Relaxed point defects in AgCuS (Cmcm)

Each is one defect in a periodic cell, named by the atoms that it adds and removes. Nearby atoms may have rearranged, and its site needn't be the most stable one. Unless it was free, the lattice is the bulk crystal's, which may come from another functional.

One S vacancy (Ag16Cu16S15, charge -2), loosely relaxed in r2SCAN:
47
Lattice="7.8604 6.7658 0 7.8604 -6.7658 0 0 6.7658 -8.2726" pbc="T T T"
Ag 7.862 0.135 -8.238
Ag 7.966 6.321 -8.247
Ag 3.992 6.675 -8.238
Ag 11.695 6.894 -8.193
Ag 9.816 9.81 -8.215
Ag 5.888 10.122 -8.215
Ag 9.441 3.724 -8.113
Ag 6.274 4.056 -8.145
Cu 6.04 6.277 -6.365
S 5.964 2.298 -6.289
S 11.849 5.403 -6.27
S 6.036 8.646 -6.292
S 7.877 -1.198 -6.203
Cu 3.841 2.829 -6.163
Cu 11.883 2.849 -6.239
Cu 7.865 4.666 -6.21
Cu 2.022 6.782 -6.173
Cu 13.725 6.785 -6.235
Cu 7.864 10.073 -6.194
S 9.767 2.296 -6.126
S 3.884 5.378 -6.148
Cu 9.682 6.278 -6.056
S 9.689 8.634 -6.113
Ag 6.312 3.729 -4.295
Ag 9.463 4.062 -4.27
Ag 7.861 0.155 -4.178
Ag 13.772 3.048 -4.187
Ag 1.982 3.341 -4.183
Ag 7.77 6.314 -4.165
Ag 11.727 6.668 -4.164
Ag 4.019 6.846 -4.212
S 5.891 -2.196 -2.328
Cu 7.885 -3.309 -2.203
S 7.868 7.965 -2.157
S 9.849 -2.151 -2.14
Cu 5.903 0.063 -2.122
Cu 9.827 0.137 -2.074
Cu 13.752 0.133 -2.07
S 3.922 1.185 -2.065
S 11.785 1.269 -2.082
Cu 3.924 3.453 -2.057
Cu 11.789 3.564 -2.085
Cu 1.958 0.052 -2.02
S 7.845 1.208 -1.981
S 5.851 4.615 -1.99
Cu 7.83 3.468 -1.942
S 9.823 4.561 -1.796

One S vacancy (Ag16Cu16S15, charge -3, atomic moments summing to 0.7 μB), relaxed in r2SCAN:
47
Lattice="7.8604 6.7658 0 7.8604 -6.7658 0 0 6.7658 -8.2726" pbc="T T T"
Ag 7.904 6.425 -8.252
Ag 4.138 6.554 -8.264
Ag 7.871 0.086 -8.216
Ag 11.756 6.813 -8.226
Ag 9.768 9.84 -8.219
Ag 5.889 10.012 -8.24
Ag 9.499 4.004 -8.001
Ag 6.197 4.157 -8.038
S 5.913 2.274 -6.268
S 12.032 5.372 -6.266
S 5.989 8.6 -6.252
S 7.881 -1.29 -6.205
Cu 5.952 0.041 -6.227
Cu 9.821 0.029 -6.177
S 9.815 2.266 -6.158
Cu 3.817 2.965 -6.172
Cu 11.896 2.997 -6.235
Cu 7.864 4.887 -6.209
Cu 5.9 6.271 -6.194
Cu 9.825 6.268 -6.222
S 9.726 8.586 -6.154
Cu 7.86 9.962 -6.199
S 3.72 5.338 -6.144
Ag 6.26 3.975 -4.405
Ag 9.528 4.144 -4.376
Ag 7.883 0.107 -4.201
Ag 13.814 3.091 -4.189
Ag 1.975 3.209 -4.156
Ag 7.836 6.415 -4.156
Ag 3.925 6.778 -4.173
Ag 11.577 6.538 -4.131
S 5.914 -2.225 -2.281
S 9.88 -2.185 -2.173
Cu 7.912 -3.303 -2.133
Cu 5.929 0.038 -2.121
Cu 9.826 0.113 -2.088
S 3.921 1.121 -2.063
S 11.788 1.268 -2.075
Cu 3.923 3.372 -2.071
Cu 11.793 3.563 -2.089
S 7.854 7.97 -2.092
Cu 1.927 0.026 -2.02
Cu 13.745 0.103 -2.044
S 7.849 1.217 -2.045
Cu 7.806 3.477 -2.011
S 5.822 4.579 -1.971
S 9.808 4.531 -1.846

One interstitial Cu atom (Ag16Cu17S16, charge +1), relaxed in r2SCAN:
49
Lattice="7.8604 6.7658 0 7.8604 -6.7658 0 0 6.7658 -8.2726" pbc="T T T"
Ag 3.939 6.772 -8.265
Ag 7.844 6.773 -8.265
Ag 5.897 10.321 -8.255
S 7.925 -1.255 -6.221
S 5.885 1.935 -6.195
S 9.89 2.107 -6.195
Cu 3.905 3.021 -6.198
Cu 7.877 2.97 -6.2
Cu 11.786 3.258 -6.194
Cu 5.907 4.383 -6.249
S 3.907 5.477 -6.199
S 7.9 5.462 -6.217
S 11.722 5.499 -6.198
Cu 13.748 6.338 -6.192
Cu 1.961 6.646 -6.202
Cu 9.828 6.652 -6.199
Cu 5.894 6.795 -6.2
S 9.774 8.88 -6.208
S 5.905 8.994 -6.2
Cu 7.872 10.036 -6.215
Ag 13.758 3.587 -4.16
Ag 3.956 0.012 -4.107
Ag 7.845 -0.018 -4.104
Ag 1.969 3.38 -4.117
Ag 9.82 3.392 -4.118
Ag 3.947 6.763 -4.131
Ag 7.844 6.757 -4.147
Ag 5.902 2.956 -3.927
Cu 7.859 -3.142 -2.102
S 9.823 -2.072 -2.06
Cu 1.967 0.22 -2.071
Cu 9.821 0.197 -2.057
Cu 13.756 0.247 -2.085
S 11.768 1.318 -2.086
Cu 11.782 3.605 -2.096
S 5.901 4.702 -2.131
S 9.822 4.71 -2.067
S 7.868 8.095 -2.109
S 5.884 -2.072 -1.987
Cu 5.894 0.232 -2.04
S 3.919 1.326 -2.04
S 7.865 1.316 -2.047
Cu 3.935 3.621 -2.037
Cu 7.871 3.601 -2.046
Ag 5.892 -3.89 -0.236
Ag 7.835 -6.716 -0.021
Ag 9.823 -3.399 -0.015
Ag 11.808 -0.004 -0.023
Ag 9.829 3.385 -0.022

Ag in place of one S atom (Ag17Cu16S15, charge +1), loosely relaxed in r2SCAN:
48
Lattice="7.8604 6.7658 0 7.8604 -6.7658 0 0 6.7658 -8.2726" pbc="T T T"
Ag 6.026 3.203 -8.254
Ag 9.658 3.12 -8.245
Ag 7.813 7.523 -7.892
Ag 7.83 5.032 -6.86
S 7.857 -1.27 -6.293
Cu 3.815 3.219 -6.251
S 11.791 5.469 -6.254
Cu 7.833 2.446 -6.166
Cu 11.811 3.243 -6.241
S 3.928 5.439 -6.187
Cu 1.956 6.589 -6.158
Cu 5.806 6.635 -6.177
Cu 9.868 6.614 -6.16
Cu 13.774 6.612 -6.191
Cu 7.821 10.02 -6.233
S 5.707 2.073 -6.082
S 5.875 8.885 -6.13
S 9.767 8.873 -6.142
S 9.949 2.062 -6.038
Ag 9.38 4.249 -4.571
Ag 6.397 4.112 -4.519
Ag 7.827 6.644 -4.448
Ag 7.855 -0.167 -4.086
Ag 1.845 3.512 -4.112
Ag 13.83 3.479 -4.092
Ag 3.876 6.644 -4.063
Ag 11.815 6.56 -4.062
S 7.841 7.961 -2.288
Cu 7.857 3.574 -2.199
Cu 7.861 -3.303 -2.051
Cu 1.946 0.128 -2.107
Cu 13.757 0.092 -2.111
S 3.929 1.218 -2.071
S 7.893 1.26 -2.1
S 11.813 1.277 -2.077
S 5.84 4.584 -2.104
S 9.845 4.612 -2.086
Cu 9.836 0.161 -1.959
Cu 3.887 3.496 -2.048
Cu 11.822 3.586 -2.042
S 5.919 -2.104 -1.947
S 9.812 -2.149 -1.916
Cu 5.942 0.224 -1.944
Ag 5.981 3.2 -0.087
Ag 9.705 3.2 -0.086
Ag 7.912 -6.517 0.001
Ag 3.807 -0.085 -0.01
Ag 11.808 0.026 -0.007

Ag in place of one S atom (Ag17Cu16S15, charge -1), loosely relaxed in r2SCAN:
48
Lattice="7.8604 6.7658 0 7.8604 -6.7658 0 0 6.7658 -8.2726" pbc="T T T"
Ag 7.881 0.282 -8.254
Ag 6.302 3.306 -8.256
Ag 5.882 10.055 -8.256
Ag 9.577 3.376 -8.2
Ag 7.85 4.923 -6.515
S 7.881 -1.242 -6.311
S 11.732 5.487 -6.255
Cu 5.967 6.623 -6.3
S 5.693 2.063 -6.177
Cu 3.795 3.203 -6.166
Cu 11.85 3.254 -6.219
S 4.022 5.436 -6.222
Cu 2.045 6.558 -6.203
Cu 9.735 6.606 -6.247
Cu 13.731 6.582 -6.249
Cu 7.828 10.058 -6.183
S 9.984 2.054 -6.132
Cu 7.837 2.379 -6.082
S 9.73 8.846 -6.106
S 5.925 8.853 -6.137
Ag 6.35 3.963 -4.359
Ag 9.296 3.998 -4.343
Ag 7.846 0.046 -4.239
Ag 7.855 6.429 -4.203
Ag 13.737 3.405 -4.119
Ag 1.978 3.532 -4.142
Ag 3.972 6.624 -4.097
Ag 11.642 6.702 -4.141
Cu 7.876 -3.237 -2.181
S 7.824 1.363 -2.222
S 7.868 8.033 -2.227
S 5.899 -2.095 -2.064
Cu 5.9 0.183 -2.114
Cu 9.777 0.244 -2.104
S 3.903 1.279 -2.107
S 11.783 1.302 -2.122
S 9.802 -2.06 -2.024
Cu 1.951 0.105 -2.023
Cu 13.765 0.196 -2.028
Cu 3.877 3.556 -2.04
Cu 7.817 3.626 -2.026
Cu 11.823 3.582 -2.043
S 9.861 4.621 -1.906
S 5.817 4.684 -1.945
Ag 7.864 0.07 -0.063
Ag 4.005 -0.002 -0.021
Ag 11.656 0.028 -0.041
Ag 9.735 3.147 -0.004

Ag in place of one S atom (Ag17Cu16S15, charge -3), relaxed in r2SCAN:
48
Lattice="7.8604 6.7658 0 7.8604 -6.7658 0 0 6.7658 -8.2726" pbc="T T T"
Ag 4.68 6.683 -8.253
Ag 7.885 0.045 -8.23
Ag 9.747 10.011 -8.217
Ag 6.027 4.146 -8.021
Ag 9.664 4.276 -8.028
S 12.14 5.503 -6.258
Cu 9.895 6.396 -6.307
S 7.878 -1.374 -6.207
Cu 6.097 0.043 -6.221
Cu 9.7 -0.006 -6.186
S 5.702 2.213 -6.183
S 9.99 2.178 -6.183
Cu 7.846 2.337 -6.236
Cu 3.727 3.258 -6.178
Cu 11.914 3.289 -6.237
Ag 7.832 4.957 -6.194
S 3.652 5.474 -6.234
S 9.768 8.641 -6.223
S 5.898 8.669 -6.174
Cu 7.839 9.878 -6.189
Cu 5.827 6.437 -5.92
Ag 5.984 4.228 -4.351
Ag 9.777 4.324 -4.417
Ag 7.9 0.107 -4.215
Ag 13.796 3.236 -4.183
Ag 11.496 6.691 -4.157
Ag 1.946 3.059 -4.105
Ag 3.911 6.547 -4.035
Ag 7.839 6.518 -4.035
S 5.892 -2.13 -2.263
S 9.898 -2.142 -2.253
Cu 5.951 0.152 -2.27
Cu 7.892 -3.169 -2.096
Cu 9.778 0.155 -2.118
S 7.863 1.344 -2.14
S 11.764 1.306 -2.081
Cu 3.955 3.425 -2.104
Cu 11.791 3.583 -2.081
Cu 1.91 0.154 -2.031
Cu 13.745 0.19 -1.99
S 3.92 1.191 -2.047
Cu 7.844 3.616 -2.029
S 7.84 8.092 -2.002
S 5.835 4.647 -1.862
S 9.837 4.649 -1.879
Ag 7.768 -0.269 -0.102
Ag 11.646 -0.107 -0.078
Ag 5.876 3.047 -0.039

Ag in place of one S atom (Ag17Cu16S15, charge -2, atomic moments summing to 0.6 μB), relaxed in r2SCAN:
48
Lattice="7.8604 6.7658 0 7.8604 -6.7658 0 0 6.7658 -8.2726" pbc="T T T"
Ag 9.656 3.401 -8.165
Ag 9.708 9.817 -8.179
Ag 6.116 4.234 -8.057
Ag 8.119 5.065 -6.451
S 12.031 5.488 -6.39
S 7.877 -1.33 -6.268
Cu 6.019 0.016 -6.317
S 5.721 2.215 -6.338
Cu 11.867 3.255 -6.291
S 3.812 5.412 -6.228
Cu 5.945 6.407 -6.176
Cu 1.955 6.628 -6.207
S 5.891 8.695 -6.204
Cu 7.787 9.942 -6.167
S 9.968 2.086 -6.077
Cu 7.84 2.477 -6.089
Cu 3.737 3.188 -6.11
S 9.729 8.73 -6.023
Cu 10.09 6.538 -5.917
Ag 6.308 4.212 -4.475
Ag 7.853 0.11 -4.288
Ag 9.526 4.255 -4.301
Ag 13.725 3.237 -4.192
Ag 7.882 6.566 -4.177
Ag 1.885 3.455 -4.084
Ag 4.093 6.57 -4.102
Ag 11.737 6.108 -3.92
S 5.814 -2.099 -2.277
Cu 5.903 0.211 -2.301
Cu 11.673 3.65 -2.291
S 11.757 1.336 -2.187
S 7.851 1.355 -2.235
Cu 7.785 -3.238 -2.089
Cu 13.749 0.13 -2.053
Cu 9.796 0.231 -2.097
S 3.865 1.216 -2.144
Cu 7.739 3.614 -2.091
S 7.823 8.046 -2.098
S 9.735 -2.067 -1.996
Cu 1.919 0.097 -2.042
Cu 3.78 3.464 -2.037
S 5.724 4.614 -1.983
S 9.736 4.596 -1.731
Ag 7.488 0 -0.131
Ag 11.747 0.16 -0.052
Ag 5.852 3.108 -0.072
Ag 7.899 -6.695 -0.006
Ag 4.355 -0.01 -0.039

Cu in place of one S atom (Ag16Cu17S15, charge -1), loosely relaxed in r2SCAN:
48
Lattice="7.8604 6.7658 0 7.8604 -6.7658 0 0 6.7658 -8.2726" pbc="T T T"
Ag 7.895 0.102 -8.252
Ag 6.393 3.899 -8.115
Ag 9.417 4.021 -8.036
Cu 9.752 6.427 -6.268
S 7.874 -1.265 -6.221
S 5.727 2.161 -6.245
S 9.988 2.161 -6.196
Cu 7.859 2.55 -6.169
Cu 3.748 3.166 -6.201
Cu 11.941 3.223 -6.247
Cu 7.803 5.045 -6.239
S 3.907 5.419 -6.222
S 11.836 5.465 -6.241
Cu 5.9 6.501 -6.19
Cu 1.97 6.69 -6.189
Cu 13.782 6.696 -6.245
S 9.727 8.71 -6.212
S 5.969 8.751 -6.229
Cu 7.859 10.014 -6.222
Ag 6.313 4.003 -4.376
Ag 9.333 4.066 -4.375
Ag 7.835 0.141 -4.204
Ag 1.938 3.254 -4.16
Ag 13.803 3.189 -4.14
Ag 7.834 6.492 -4.143
Ag 3.944 6.662 -4.115
Ag 11.6 6.716 -4.15
Cu 7.889 -3.219 -2.174
S 5.873 -2.129 -2.214
S 9.859 -2.107 -2.205
Cu 5.87 0.132 -2.122
Cu 9.78 0.184 -2.113
S 3.907 1.262 -2.089
S 11.77 1.28 -2.1
Cu 3.936 3.533 -2.111
Cu 11.802 3.559 -2.085
S 7.85 8.045 -2.117
Cu 1.933 0.115 -2.033
Cu 13.756 0.182 -2.041
S 7.816 1.281 -2.049
Cu 7.847 3.55 -2.011
S 5.858 4.662 -1.966
S 9.854 4.621 -1.936
Ag 7.846 -0.321 -0.061
Ag 11.701 -0.058 -0.058
Ag 3.93 -0.014 -0.005
Ag 9.761 3.155 -0.029
Ag 5.918 3.272 -0.014

Cu in place of one S atom (Ag16Cu17S15, charge -3), loosely relaxed in r2SCAN:
48
Lattice="7.8604 6.7658 0 7.8604 -6.7658 0 0 6.7658 -8.2726" pbc="T T T"
Ag 7.871 0.003 -8.246
Ag 9.736 10.01 -8.239
Ag 6.214 4.23 -7.976
Ag 9.448 4.282 -7.988
Cu 6.022 0.001 -6.252
S 5.736 2.179 -6.255
S 12.079 5.458 -6.266
Cu 9.84 6.41 -6.348
S 7.853 -1.35 -6.212
Cu 9.718 -0.037 -6.182
S 9.936 2.149 -6.177
Cu 7.836 2.649 -6.167
Cu 3.766 3.197 -6.184
Cu 11.858 3.239 -6.227
Cu 7.83 5.188 -6.219
S 3.641 5.423 -6.229
S 5.881 8.689 -6.202
S 9.749 8.67 -6.238
Cu 7.818 9.91 -6.22
Cu 5.835 6.432 -6.067
Ag 9.499 4.304 -4.473
Ag 6.207 4.283 -4.44
Ag 7.862 0.125 -4.242
Ag 13.812 3.218 -4.185
Ag 11.367 6.612 -4.168
Ag 1.917 3.103 -4.128
Ag 3.982 6.541 -4.07
Ag 7.866 6.62 -4.142
S 5.901 -2.168 -2.254
S 9.892 -2.185 -2.222
Cu 5.945 0.117 -2.249
Cu 9.786 0.106 -2.153
Cu 7.892 -3.225 -2.087
S 3.915 1.156 -2.094
S 7.866 1.302 -2.139
S 11.769 1.26 -2.098
Cu 3.944 3.393 -2.113
Cu 11.818 3.533 -2.065
Cu 7.854 3.573 -2.054
Cu 1.9 0.1 -2.027
Cu 13.746 0.12 -2.029
S 7.831 8.042 -2.014
S 5.836 4.591 -1.932
S 9.859 4.593 -1.927
Ag 11.661 -0.141 -0.094
Ag 4.493 -0.179 -0.045
Ag 7.75 -0.156 -0.033
Ag 5.869 3.11 -0.037

Cu in place of one S atom (Ag16Cu17S15, charge -2, atomic moments summing to 0.7 μB), loosely relaxed in r2SCAN:
48
Lattice="7.8604 6.7658 0 7.8604 -6.7658 0 0 6.7658 -8.2726" pbc="T T T"
Ag 9.73 9.961 -8.267
Ag 7.873 0.043 -8.242
Ag 6.265 4.168 -8.014
Ag 9.418 4.198 -8.008
Cu 5.971 -0.025 -6.252
S 11.979 5.45 -6.258
Cu 9.843 6.41 -6.32
S 7.855 -1.324 -6.22
Cu 9.758 -0.06 -6.184
S 5.727 2.177 -6.24
S 9.948 2.152 -6.209
Cu 7.837 2.644 -6.166
Cu 3.747 3.187 -6.19
Cu 11.897 3.214 -6.236
Cu 7.84 5.16 -6.222
S 3.737 5.42 -6.219
S 5.92 8.694 -6.204
S 9.741 8.676 -6.228
Cu 7.834 9.942 -6.212
Cu 5.853 6.43 -6.071
Ag 6.262 4.209 -4.416
Ag 9.473 4.231 -4.442
Ag 7.853 0.132 -4.243
Ag 13.802 3.178 -4.158
Ag 1.911 3.155 -4.137
Ag 3.964 6.571 -4.075
Ag 7.878 6.582 -4.128
Ag 11.446 6.618 -4.136
S 5.87 -2.149 -2.254
Cu 5.924 0.132 -2.254
S 9.866 -2.154 -2.22
Cu 9.776 0.137 -2.152
Cu 7.869 -3.208 -2.115
S 3.906 1.189 -2.074
S 7.847 1.304 -2.126
S 11.762 1.266 -2.103
Cu 3.925 3.437 -2.1
Cu 11.786 3.549 -2.1
Cu 7.842 3.573 -2.056
Cu 1.907 0.127 -2.003
Cu 13.749 0.141 -2.036
S 7.828 8.055 -2.044
S 5.829 4.614 -1.935
S 9.839 4.617 -1.916
Ag 4.457 -0.181 -0.051
Ag 11.681 -0.123 -0.093
Ag 7.785 -0.191 -0.05
Ag 5.898 3.148 -0.03

Cu in place of one S atom (Ag16Cu17S15, charge -4, atomic moments summing to 0.5 μB), loosely relaxed in r2SCAN:
48
Lattice="7.8604 6.7658 0 7.8604 -6.7658 0 0 6.7658 -8.2726" pbc="T T T"
Ag 7.883 0.051 -8.222
Ag 9.694 10.04 -8.22
Ag 6.298 4.176 -8.009
Ag 9.439 4.354 -8.028
S 5.736 2.146 -6.305
S 3.668 5.398 -6.284
Cu 9.825 6.418 -6.336
Cu 13.856 6.733 -6.286
S 7.861 -1.344 -6.222
Cu 9.759 -0.071 -6.167
Cu 7.833 2.667 -6.163
Cu 3.78 3.174 -6.224
Cu 11.843 3.224 -6.187
Cu 7.835 5.178 -6.224
S 12.076 5.436 -6.222
S 5.87 8.706 -6.198
S 9.758 8.677 -6.226
Cu 7.82 9.92 -6.212
S 9.932 2.119 -6.15
Cu 5.872 6.45 -6.005
Ag 9.445 4.26 -4.45
Ag 6.26 4.339 -4.39
Ag 7.857 0.167 -4.28
Ag 1.859 3.135 -4.151
Ag 13.821 3.25 -4.193
Ag 7.92 6.676 -4.172
Ag 4.057 6.476 -4.068
Ag 11.303 6.578 -4.143
S 5.85 -2.162 -2.255
S 9.88 -2.187 -2.254
Cu 5.953 0.131 -2.278
Cu 9.766 0.109 -2.152
S 7.857 1.311 -2.169
Cu 7.862 -3.199 -2.095
S 3.904 1.143 -2.069
S 11.764 1.227 -2.103
Cu 3.93 3.376 -2.101
Cu 11.79 3.478 -2.107
Cu 7.851 3.582 -2.069
Cu 1.871 0.109 -2.022
Cu 13.75 0.113 -2.044
S 7.82 8.058 -1.999
S 5.82 4.584 -1.898
S 9.865 4.594 -1.914
Ag 11.507 -0.183 -0.087
Ag 4.659 -0.179 -0.029
Ag 7.739 -0.116 -0.013
Ag 5.971 3.123 -0.015

One Ag vacancy (Ag31Cu32S32, charge -1), relaxed in r2SCAN:
95
Lattice="7.8604 -6.7658 -8.2726 7.8604 6.7658 -8.2726 7.8604 -6.7658 8.2726" pbc="T T T"
S 15.72 -1.238 -14.576
Cu 13.762 -0.199 -14.483
Ag 13.776 -3.33 -12.437
Ag 17.664 -3.321 -12.435
Ag 15.719 -0.137 -12.402
Ag 11.799 -0.005 -12.408
Cu 11.785 -3.19 -10.342
Cu 15.72 -3.2 -10.339
S 13.755 -2.092 -10.331
S 17.685 -2.09 -10.325
Cu 9.824 0.181 -10.34
Cu 13.754 0.183 -10.342
S 11.793 1.296 -10.341
S 9.823 4.693 -10.33
Ag 19.665 -6.76 -8.272
Ag 9.784 -3.474 -8.31
Ag 13.746 -3.382 -8.263
Ag 17.694 -3.384 -8.261
Ag 11.772 -0.007 -8.276
Ag 15.72 -0.004 -8.274
Ag 9.794 3.446 -8.24
S 11.793 -8.066 -6.203
S 15.72 -8.059 -6.203
S 19.648 -8.062 -6.207
Cu 9.821 -6.968 -6.213
Cu 13.753 -6.951 -6.202
Cu 17.687 -6.951 -6.201
S 9.821 -4.696 -6.208
S 13.758 -4.674 -6.195
S 17.681 -4.673 -6.19
Cu 7.861 -3.578 -6.212
Cu 11.777 -3.576 -6.205
Cu 15.72 -3.555 -6.201
Cu 19.662 -3.576 -6.209
S 7.86 -1.299 -6.204
S 11.791 -1.299 -6.205
S 15.719 -1.271 -6.179
Cu 5.896 -0.182 -6.206
Cu 9.825 -0.18 -6.206
Cu 13.753 -0.185 -6.206
S 5.909 2.092 -6.212
S 9.809 2.093 -6.202
Cu 11.786 3.188 -6.201
Cu 7.859 3.298 -6.193
Ag 7.86 0.024 -4.152
Ag 11.783 -6.774 -4.133
Ag 15.721 -6.79 -4.121
Ag 5.897 -3.404 -4.145
Ag 9.823 -3.395 -4.144
Ag 13.756 -3.372 -4.13
Ag 17.683 -3.365 -4.128
Ag 11.798 0.006 -4.139
Cu 15.721 -10.063 -2.08
Cu 11.794 -9.954 -2.071
S 13.771 -8.859 -2.072
S 17.672 -8.859 -2.062
Cu 9.828 -6.581 -2.068
Cu 13.755 -6.586 -2.067
S 7.861 -5.496 -2.094
S 11.79 -5.468 -2.068
S 15.72 -5.468 -2.069
Cu 3.918 -3.19 -2.064
Cu 7.861 -3.212 -2.072
Cu 11.804 -3.19 -2.068
Cu 15.72 -3.19 -2.062
S 5.899 -2.095 -2.085
S 9.823 -2.093 -2.079
S 13.76 -2.071 -2.066
Cu 1.958 0.199 -2.062
Cu 5.894 0.184 -2.073
Cu 9.828 0.184 -2.071
Cu 13.76 0.202 -2.06
S 3.934 1.295 -2.066
S 7.861 1.293 -2.07
S 11.788 1.299 -2.069
Ag 13.787 -10.208 -0.032
Ag 11.809 -6.762 0.001
Ag 15.72 -6.768 -0.001
Ag 5.887 -3.383 -0.013
Ag 9.834 -3.384 -0.011
Ag 13.797 -3.296 0.035
Ag 3.917 -0.018 -0.006
Ag 7.86 -0.003 -0.001
S 13.757 -11.46 2.056
S 11.787 -8.063 2.068
Cu 9.826 -6.95 2.069
S 5.895 -4.677 2.051
S 9.825 -4.675 2.056
Cu 7.86 -3.566 2.067
Cu 11.795 -3.576 2.069
Ag 11.78 -6.762 4.135
Ag 7.862 -6.629 4.129
Ag 5.916 -3.446 4.162
Ag 9.804 -3.441 4.165
S 7.861 -5.527 6.302

One Cu vacancy (Ag32Cu31S32, charge -1), relaxed in r2SCAN:
95
Lattice="7.8604 -6.7658 -8.2726 7.8604 6.7658 -8.2726 7.8604 -6.7658 8.2726" pbc="T T T"
S 15.722 -1.28 -14.477
Cu 13.76 -0.11 -14.478
Ag 11.818 0.056 -12.433
Cu 11.783 -3.194 -10.332
Cu 15.722 -3.202 -10.34
S 9.831 -2.091 -10.307
S 13.757 -2.093 -10.345
S 17.688 -2.093 -10.347
Cu 9.83 0.183 -10.34
Cu 13.759 0.183 -10.346
S 11.793 1.294 -10.333
S 9.832 4.672 -10.335
Ag 13.75 -3.39 -8.276
Ag 17.697 -3.39 -8.278
Ag 11.789 -0.025 -8.272
Ag 15.724 -0.017 -8.274
Ag 9.827 3.382 -8.266
Ag 11.768 -6.707 -8.246
Ag 19.678 -6.7 -8.246
Ag 7.861 -6.641 -8.215
Ag 9.616 -3.27 -8.172
Ag 7.859 -0.01 -8.245
S 11.785 -8.055 -6.203
S 15.722 -8.058 -6.207
S 19.66 -8.054 -6.205
Cu 13.754 -6.955 -6.205
Cu 17.691 -6.954 -6.204
Cu 9.823 -6.877 -6.203
S 13.779 -4.68 -6.203
S 17.667 -4.679 -6.205
S 5.936 -4.635 -6.209
S 9.787 -4.636 -6.199
Cu 11.778 -3.663 -6.204
Cu 19.669 -3.659 -6.206
Cu 15.723 -3.561 -6.205
S 7.86 -1.36 -6.209
S 11.807 -1.327 -6.205
S 15.722 -1.295 -6.205
Cu 5.907 -0.222 -6.202
Cu 9.817 -0.231 -6.209
Cu 13.751 -0.186 -6.205
S 5.894 2.08 -6.202
S 9.829 2.076 -6.205
Cu 7.863 3.206 -6.205
Cu 11.79 3.2 -6.204
Ag 11.771 -6.703 -4.162
Ag 7.866 -6.642 -4.193
Ag 6.099 -3.268 -4.235
Ag 9.649 -3.273 -4.22
Ag 7.865 -0.024 -4.162
Ag 13.753 -10.146 -4.135
Ag 17.695 -10.137 -4.124
Ag 15.725 -6.779 -4.122
Ag 13.748 -3.387 -4.132
Ag 17.699 -3.389 -4.133
Ag 3.936 -0.025 -4.135
Ag 11.786 -0.025 -4.14
Ag 15.721 -0.023 -4.133
Ag 5.898 3.383 -4.141
Ag 9.822 3.384 -4.145
Cu 11.798 -9.963 -2.071
Cu 15.723 -9.963 -2.073
S 13.753 -8.859 -2.052
Cu 9.824 -6.584 -2.071
Cu 13.753 -6.585 -2.068
S 7.862 -5.472 -2.054
S 11.793 -5.472 -2.056
S 15.722 -5.479 -2.05
Cu 3.945 -3.197 -2.078
Cu 7.864 -3.198 -2.065
Cu 11.789 -3.198 -2.06
Cu 15.724 -3.201 -2.068
S 5.898 -2.09 -2.098
S 9.834 -2.094 -2.082
S 13.76 -2.092 -2.061
Cu 1.965 0.183 -2.062
Cu 5.894 0.184 -2.068
Cu 9.832 0.179 -2.068
Cu 13.759 0.182 -2.063
S 3.933 1.294 -2.075
S 7.865 1.285 -2.091
S 11.793 1.293 -2.081
Ag 11.797 -6.79 0.003
Ag 5.89 -3.375 -0.012
Ag 9.834 -3.38 0
Ag 13.765 -3.382 0.009
Ag 7.86 -0.007 -0.015
Ag 13.948 -10.04 0.086
S 11.778 -8.089 2.069
Cu 9.832 -6.951 2.068
S 5.899 -4.674 2.062
S 9.824 -4.673 2.077
Cu 7.862 -3.567 2.067
Cu 11.793 -3.564 2.068
S 7.863 -5.473 6.189
